Relaxed crystal structures

Ca (Im-3m), relaxed in r2SCAN:
{"group": "Im-3m", "cell": {"a": 4.426}, "sites": [["Ca", "2a", 0, 0, 0]]}

Ca (P63/mmc), relaxed in r2SCAN:
{"group": "P6_3/mmc", "cell": {"a": 3.93, "c": 6.489}, "sites": [["Ca", "2c", "1/3", "2/3", 0.25]]}

NaCa7 (Im-3m), relaxed in r2SCAN:
{"group": "Im-3m", "cell": {"a": 8.804}, "sites": [["Na", "2a", 0, 0, 0], ["Ca", "6b", 0, 0.5, 0.5], ["Ca", "8c", 0.25, 0.25, 0.25]]}

Ca3Mg (Pm-3m), relaxed in r2SCAN:
{"group": "Pm-3m", "cell": {"a": 5.279}, "sites": [["Mg", "1a", 0, 0, 0], ["Ca", "3c", 0, 0.5, 0.5]]}

Ca (Pm-3n), relaxed in r2SCAN:
{"group": "Pm-3n", "cell": {"a": 7.026}, "sites": [["Ca", "2a", 0, 0, 0], ["Ca", "6c", 0.25, 0, 0.5]]}

Mg (Pm-3n), relaxed in r2SCAN:
{"group": "Pm-3n", "cell": {"a": 5.692}, "sites": [["Mg", "2a", 0, 0, 0], ["Mg", "6c", 0.25, 0, 0.5]]}

Ca7La (Im-3m), relaxed in r2SCAN:
{"group": "Im-3m", "cell": {"a": 8.769}, "sites": [["La", "2a", 0, 0, 0], ["Ca", "6b", 0, 0.5, 0.5], ["Ca", "8c", 0.25, 0.25, 0.25]]}

Ca (Im-3m), relaxed in PBE:
{"group": "Im-3m", "cell": {"a": 4.384}, "sites": [["Ca", "2a", 0, 0, 0]]}

Ca7Mg (Im-3m), relaxed in r2SCAN:
{"group": "Im-3m", "cell": {"a": 8.615}, "sites": [["Mg", "2a", 0, 0, 0], ["Ca", "6b", 0, 0.5, 0.5], ["Ca", "8c", 0.25, 0.25, 0.25]]}

Ca (P4132), relaxed in r2SCAN:
{"group": "P4_132", "cell": {"a": 9.597}, "sites": [["Ca", "8c", 0.0619, 0.0619, 0.0619], ["Ca", "12d", 0.125, 0.2009, 0.4509]]}

Ca3Al (Fm-3m), relaxed in PBE:
{"group": "Fm-3m", "cell": {"a": 7.933}, "sites": [["Al", "4a", 0, 0, 0], ["Ca", "4b", 0.5, 0.5, 0.5], ["Ca", "8c", 0.25, 0.25, 0.25]]}
